Relaxed structures: Fm-3m YSb(100) on P-3m1 Co2AlSi2(11-20)

3 cells of YSb(100) on 2 of Co2AlSi2(11-20), with [011] along [0001]; the film is strained by +4.6% and +2.4% in the plane and −0.9% along its normal. The learned potential PET-MAD placed the film on the substrate, for up to three pairs of terminations. DFT then relaxed up to 6 Å on each side of the interface, with the rest of the substrate held and the rest of the film rigid, and the same atoms of each slab alone.

The interface (12 Al, 24 Co, 12 Sb, 24 Si and 12 Y atoms), relaxed in r2SCAN+rVV10:
84
Lattice="4.5805 0 0 0 13.4541 0 0 0 34.56" pbc="T T F"
Al 0.015 3.364 6.505
Al 0.015 10.091 6.505
Si 1.616 1.063 6.714
Co 3.881 1.107 6.7
Co 0.704 5.627 6.703
Si 2.968 5.668 6.715
Si 1.616 7.79 6.714
Co 3.881 7.834 6.7
Co 0.704 12.354 6.703
Si 2.968 12.395 6.715
Si 3.002 2.245 8.537
Si 1.58 4.485 8.539
Si 3.002 8.973 8.537
Si 1.58 11.212 8.539
Al 0 0.001 8.614
Co 0.749 2.261 8.607
Co 3.832 4.465 8.605
Al 0 6.728 8.614
Co 0.749 8.988 8.607
Co 3.832 11.192 8.605
Si 1.594 1.135 10.516
Co 3.837 1.12 10.538
Al 4.58 3.364 10.532
Co 0.743 5.605 10.538
Si 2.987 5.593 10.517
Co 3.837 7.847 10.538
Si 1.594 7.862 10.516
Al 4.58 10.091 10.532
Co 0.743 12.332 10.538
Si 2.987 12.32 10.517
Si 2.983 8.974 12.444
Si 1.598 11.208 12.445
Al 0.011 0.007 12.462
Co 0.739 2.242 12.492
Si 2.985 2.241 12.462
Si 1.596 4.486 12.463
Co 3.841 4.487 12.492
Al 4.571 6.722 12.462
Co 0.738 8.966 12.481
Co 3.843 11.217 12.481
Si 1.587 1.115 14.423
Co 3.853 1.108 14.45
Al 0 3.365 14.44
Co 0.728 5.622 14.45
Si 2.994 5.615 14.423
Si 1.576 7.832 14.369
Co 3.836 7.856 14.416
Al 0.001 10.092 14.423
Co 0.746 12.328 14.415
Si 3.005 12.352 14.369
Si 2.997 2.311 16.167
Si 1.585 4.419 16.165
Si 2.937 9.002 16.165
Si 1.645 11.184 16.164
Co 0.764 2.224 16.449
Co 3.818 4.506 16.449
Al 0.016 6.777 16.412
Al 4.567 13.408 16.411
Co 0.697 8.995 16.462
Co 3.885 11.191 16.462
Sb 0.04 1.182 18.843
Y 2.286 3.368 18.826
Sb 4.533 5.554 18.844
Sb 4.577 10.094 18.76
Y 2.287 7.824 18.86
Y 2.285 12.366 18.859
Y 0.007 1.147 21.897
Sb 2.287 3.37 21.925
Y 4.567 5.593 21.897
Sb 2.265 7.856 21.906
Y 4.578 10.098 21.857
Sb 2.31 12.339 21.905
Sb 4.576 1.127 24.927
Sb 4.576 5.612 24.927
Sb 4.576 10.097 24.927
Y 2.291 3.371 24.993
Y 2.291 7.856 24.993
Y 2.291 12.341 24.993
Y 4.572 1.129 27.893
Y 4.572 5.614 27.893
Y 4.572 10.099 27.893
Sb 2.283 3.37 28.112
Sb 2.283 7.855 28.112
Sb 2.283 12.34 28.112

The slab of P-3m1 Co2AlSi2(11-20) alone (12 Al, 24 Co and 24 Si atoms), relaxed in r2SCAN+rVV10:
60
Lattice="4.5805 0 0 0 13.4541 0 0 0 23.04" pbc="T T F"
Al 0.015 3.364 6.524
Al 0.015 10.091 6.524
Si 1.616 1.063 6.733
Co 3.881 1.107 6.719
Co 0.704 5.627 6.721
Si 2.968 5.668 6.734
Si 1.616 7.79 6.733
Co 3.881 7.834 6.719
Co 0.704 12.354 6.721
Si 2.968 12.395 6.734
Al 0 0.001 8.633
Si 3.002 2.245 8.556
Co 0.749 2.261 8.626
Si 1.58 4.485 8.557
Co 3.832 4.465 8.623
Al 0 6.728 8.633
Co 0.749 8.988 8.626
Si 3.002 8.973 8.556
Si 1.58 11.212 8.557
Co 3.832 11.192 8.623
Si 1.594 1.135 10.535
Si 2.987 5.593 10.536
Si 1.594 7.862 10.535
Si 2.987 12.32 10.536
Co 3.837 1.12 10.557
Al 4.58 3.364 10.551
Co 0.743 5.605 10.557
Co 3.837 7.847 10.557
Al 4.58 10.091 10.551
Co 0.743 12.332 10.557
Al 0.001 0 12.486
Co 0.738 2.244 12.49
Si 2.977 2.233 12.493
Si 1.604 4.494 12.493
Co 3.843 4.484 12.491
Al 0.001 6.727 12.486
Co 0.738 8.971 12.491
Si 2.977 8.96 12.493
Si 1.604 11.221 12.493
Co 3.843 11.211 12.491
Co 3.833 1.097 14.417
Al 0 3.364 14.413
Co 0.748 5.63 14.416
Co 3.833 7.824 14.417
Al 0 10.091 14.413
Co 0.748 12.357 14.416
Si 1.584 1.118 14.472
Si 2.997 5.61 14.472
Si 1.584 7.845 14.472
Si 2.997 12.337 14.472
Co 0.7 2.262 16.328
Si 2.964 2.291 16.31
Si 1.618 4.437 16.31
Co 3.882 4.465 16.328
Co 0.7 8.989 16.328
Si 2.964 9.018 16.311
Si 1.618 11.164 16.31
Co 3.882 11.193 16.328
Al 0.001 0 16.505
Al 0.001 6.728 16.505

The strained slab of Fm-3m YSb(100) alone (12 Sb and 12 Y atoms), relaxed in r2SCAN+rVV10:
24
Lattice="4.5805 0 0 0 13.4541 0 0 0 22.4" pbc="T T F"
Sb 4.579 1.136 6.514
Sb 4.579 5.621 6.514
Sb 4.579 10.106 6.514
Y 2.289 3.38 6.753
Y 2.289 7.865 6.753
Y 2.289 12.349 6.753
Y 0.004 1.136 9.625
Y 0.004 5.621 9.625
Y 0.004 10.106 9.625
Sb 2.292 3.379 9.725
Sb 2.292 7.864 9.725
Sb 2.292 12.348 9.725
Sb 0.003 1.132 12.701
Sb 0.003 5.617 12.701
Sb 0.003 10.102 12.701
Y 2.299 3.376 12.767
Y 2.299 7.861 12.767
Y 2.299 12.346 12.767
Y 0 1.134 15.667
Y 0 5.619 15.667
Y 0 10.104 15.667
Sb 2.291 3.375 15.886
Sb 2.291 7.86 15.886
Sb 2.291 12.345 15.886
